Relaxed structures: Fm-3m RbF(100) on Cmcm Ta3N5(001)

5 cells of RbF(100) on 4 of Ta3N5(001), with [011] along [100]; the film is strained by +3.7% and −2.0% in the plane and −0.1% along its normal. The learned potential PET-MAD placed the film on the substrate, for up to three pairs of terminations. DFT then relaxed up to 6 Å on each side of the interface, with the rest of the substrate held and the rest of the film rigid, and the same atoms of each slab alone.

The interface (35 F, 100 N, 35 Rb and 60 Ta atoms), relaxed in r2SCAN+rVV10:
230
Lattice="3.874 0 0 0 20.4808 0 0 0 57.6" pbc="T T F"
N 1.934 2.02 6.896
N 3.871 7.14 6.896
N 1.934 12.26 6.896
N 3.871 17.38 6.896
Ta 3.871 1.461 7.162
Ta 1.934 6.581 7.162
Ta 3.871 11.702 7.162
Ta 1.934 16.822 7.162
N 1.935 4.817 7.619
N 3.872 9.937 7.619
N 1.935 15.057 7.619
N 3.872 20.177 7.619
Ta 1.936 3.241 8.722
Ta 3.873 8.361 8.722
Ta 1.936 13.481 8.722
Ta 3.873 18.601 8.722
N 3.873 2.507 8.832
N 1.936 7.627 8.832
N 3.873 12.748 8.832
N 1.936 17.868 8.832
N 1.939 4.658 10.23
N 0.002 9.778 10.23
N 1.939 14.898 10.23
N 0.002 20.018 10.23
N 1.937 1.987 10.633
N 3.873 7.107 10.633
N 1.937 12.227 10.633
N 3.873 17.347 10.633
Ta 0.002 1.381 10.831
Ta 1.94 6.501 10.831
Ta 0.002 11.621 10.831
Ta 1.94 16.741 10.831
Ta 1.937 3.752 12.044
Ta 0 8.872 12.044
Ta 1.937 13.992 12.044
Ta 0 19.112 12.044
N 0 3.158 12.184
N 1.937 8.278 12.184
N 0 13.398 12.184
N 1.937 18.518 12.184
N 0 0.482 12.651
N 1.937 5.602 12.651
N 0 10.722 12.651
N 1.937 15.842 12.651
Ta 0 2.016 13.995
N 1.937 2.694 13.995
Ta 1.937 7.136 13.995
N 0 7.814 13.995
Ta 0 12.257 13.995
N 1.937 12.934 13.995
Ta 1.937 17.377 13.995
N 0 18.054 13.995
N 0 0.482 15.339
N 1.937 5.602 15.339
N 0 10.722 15.339
N 1.937 15.842 15.339
N 0 3.158 15.806
N 1.937 8.278 15.806
N 0 13.398 15.806
N 1.937 18.518 15.806
Ta 1.937 3.752 15.946
Ta 0 8.872 15.946
Ta 1.937 13.992 15.946
Ta 0 19.112 15.946
Ta 0 1.369 17.18
Ta 1.937 6.489 17.18
Ta 0 11.609 17.18
Ta 1.937 16.729 17.18
N 1.937 1.963 17.32
N 0 7.083 17.32
N 1.937 12.203 17.32
N 0 17.323 17.32
N 1.937 4.639 17.787
N 0 9.759 17.787
N 1.937 14.879 17.787
N 0 19.999 17.787
N 0 2.426 19.131
Ta 1.937 3.104 19.131
N 1.937 7.547 19.131
Ta 0 8.224 19.131
N 0 12.667 19.131
Ta 1.937 13.344 19.131
N 1.937 17.787 19.131
Ta 0 18.464 19.131
N 1.937 4.639 20.475
N 0 9.759 20.475
N 1.937 14.879 20.475
N 0 19.999 20.475
N 1.937 1.963 20.942
N 0 7.083 20.942
N 1.937 12.203 20.942
N 0 17.323 20.942
Ta 0 1.369 21.082
Ta 1.937 6.489 21.082
Ta 0 11.609 21.082
Ta 1.937 16.729 21.082
Ta 1.937 3.752 22.316
Ta 0 8.872 22.316
Ta 1.937 13.992 22.316
Ta 0 19.112 22.316
N 0 3.158 22.456
N 1.937 8.278 22.456
N 0 13.398 22.456
N 1.937 18.518 22.456
N 0 0.482 22.923
N 1.937 5.602 22.923
N 0 10.722 22.923
N 1.937 15.842 22.923
Ta 0 2.016 24.267
N 1.937 2.694 24.267
Ta 1.937 7.136 24.267
N 0 7.814 24.267
Ta 0 12.257 24.267
N 1.937 12.934 24.267
Ta 1.937 17.377 24.267
N 0 18.054 24.267
N 0 0.482 25.611
N 1.937 5.602 25.611
N 0 10.722 25.611
N 1.937 15.842 25.611
N 0 3.158 26.078
N 1.937 8.278 26.078
N 0 13.398 26.078
N 1.937 18.518 26.078
Ta 1.937 3.752 26.218
Ta 0 8.872 26.218
Ta 1.937 13.992 26.218
Ta 0 19.112 26.218
Ta 0.001 1.402 27.418
Ta 1.937 6.516 27.429
Ta 0 11.613 27.436
Ta 1.937 16.729 27.416
N 1.937 1.97 27.607
N 0 7.09 27.616
N 1.937 12.215 27.609
N 0 17.342 27.635
N 1.938 4.657 28.036
N 0.001 9.76 28.042
N 1.937 14.892 28.035
N 0.001 20.022 28.054
N 0 2.504 29.385
N 1.937 7.56 29.427
N 3.873 12.69 29.41
N 1.938 17.873 29.424
Ta 1.937 3.225 29.471
Ta 0 8.275 29.493
Ta 1.936 13.409 29.493
Ta 0.001 18.639 29.504
N 3.872 9.812 30.734
N 1.937 14.945 30.703
N 1.935 4.697 30.768
N 3.874 20.099 30.796
Ta 1.938 16.745 31.029
Ta 3.874 1.443 31.1
Ta 3.872 11.596 31.125
N 1.937 1.961 31.196
Ta 1.936 6.48 31.179
N 1.935 12.162 31.232
N 0 7.093 31.254
N 0.001 17.277 31.349
Rb 1.933 9.257 33.057
F 0.001 1.732 33.187
F 1.939 6.447 33.25
F 3.871 11.341 33.237
Rb 1.931 20.086 33.362
Rb 1.944 3.727 33.495
Rb 1.93 13.306 33.827
F 3.867 14.985 34.321
Rb 1.928 16.809 34.309
F 3.868 18.661 34.37
Rb 3.836 6.594 36.194
F 1.898 4.478 36.391
F 1.905 8.659 36.384
Rb 3.84 2.434 36.719
Rb 3.845 10.68 36.651
F 1.909 12.632 36.746
F 1.905 0.549 36.783
Rb 3.846 14.741 36.903
F 1.906 16.809 36.936
Rb 3.841 18.952 36.897
Rb 1.907 0.43 39.558
F 3.844 2.478 39.558
Rb 1.907 4.527 39.558
F 3.844 6.575 39.558
Rb 1.907 8.623 39.558
F 3.844 10.671 39.558
Rb 1.907 12.719 39.558
F 3.844 14.767 39.558
Rb 1.907 16.815 39.558
F 3.844 18.863 39.558
F 1.907 0.43 42.348
Rb 3.844 2.478 42.348
F 1.907 4.527 42.348
Rb 3.844 6.575 42.348
F 1.907 8.623 42.348
Rb 3.844 10.671 42.348
F 1.907 12.719 42.348
Rb 3.844 14.767 42.348
F 1.907 16.815 42.348
Rb 3.844 18.863 42.348
Rb 1.907 0.43 45.138
F 3.844 2.478 45.138
Rb 1.907 4.527 45.138
F 3.844 6.575 45.138
Rb 1.907 8.623 45.138
F 3.844 10.671 45.138
Rb 1.907 12.719 45.138
F 3.844 14.767 45.138
Rb 1.907 16.815 45.138
F 3.844 18.863 45.138
Rb 3.854 2.486 47.926
Rb 3.854 6.583 47.926
Rb 3.854 10.679 47.926
Rb 3.854 14.775 47.926
Rb 3.854 18.871 47.926
F 1.906 0.433 47.955
F 1.906 4.529 47.955
F 1.906 8.625 47.955
F 1.906 12.721 47.955
F 1.906 16.818 47.955
Rb 1.907 0.43 50.721
F 3.843 2.476 50.669
Rb 1.907 4.526 50.721
F 3.843 6.572 50.669
Rb 1.907 8.623 50.721
F 3.843 10.668 50.669
Rb 1.907 12.719 50.721
F 3.843 14.765 50.669
Rb 1.907 16.815 50.721
F 3.843 18.861 50.669

The strained slab of Fm-3m RbF(100) alone (35 F and 35 Rb atoms), relaxed in r2SCAN+rVV10:
70
Lattice="3.874 0 0 0 20.4808 0 0 0 30.24" pbc="T T F"
Rb 1.907 0.43 6.745
Rb 1.907 4.526 6.745
Rb 1.907 8.622 6.745
Rb 1.907 12.718 6.745
Rb 1.907 16.814 6.745
F 3.844 2.477 6.799
F 3.844 6.574 6.799
F 3.844 10.67 6.799
F 3.844 14.766 6.799
F 3.844 18.862 6.799
F 1.906 0.43 9.517
Rb 3.844 2.478 9.547
F 1.906 4.527 9.517
Rb 3.844 6.574 9.547
F 1.906 8.623 9.517
Rb 3.844 10.67 9.547
F 1.906 12.719 9.517
Rb 3.844 14.766 9.547
F 1.906 16.815 9.517
Rb 3.844 18.862 9.547
Rb 1.907 0.429 12.331
F 3.844 2.477 12.331
Rb 1.907 4.525 12.331
F 3.844 6.573 12.331
Rb 1.907 8.621 12.331
F 3.844 10.669 12.331
Rb 1.907 12.717 12.331
F 3.844 14.765 12.331
Rb 1.907 16.813 12.331
F 3.844 18.861 12.331
F 1.907 0.429 15.122
Rb 3.844 2.477 15.122
F 1.907 4.525 15.122
Rb 3.844 6.573 15.122
F 1.907 8.621 15.122
Rb 3.844 10.669 15.122
F 1.907 12.717 15.122
Rb 3.844 14.765 15.122
F 1.907 16.813 15.122
Rb 3.844 18.861 15.122
Rb 1.907 0.429 17.912
F 3.844 2.477 17.912
Rb 1.907 4.525 17.912
F 3.844 6.573 17.912
Rb 1.907 8.621 17.912
F 3.844 10.669 17.912
Rb 1.907 12.717 17.912
F 3.844 14.765 17.912
Rb 1.907 16.813 17.912
F 3.844 18.861 17.912
F 1.907 0.431 20.729
Rb 3.854 2.485 20.699
F 1.907 4.527 20.729
Rb 3.854 6.581 20.699
F 1.907 8.624 20.729
Rb 3.854 10.677 20.699
F 1.907 12.72 20.729
Rb 3.854 14.773 20.699
F 1.907 16.816 20.729
Rb 3.854 18.869 20.699
F 3.844 2.474 23.443
F 3.844 6.571 23.443
F 3.844 10.667 23.443
F 3.844 14.763 23.443
F 3.844 18.859 23.443
Rb 1.907 0.428 23.495
Rb 1.907 4.525 23.495
Rb 1.907 8.621 23.495
Rb 1.907 12.717 23.495
Rb 1.907 16.813 23.495
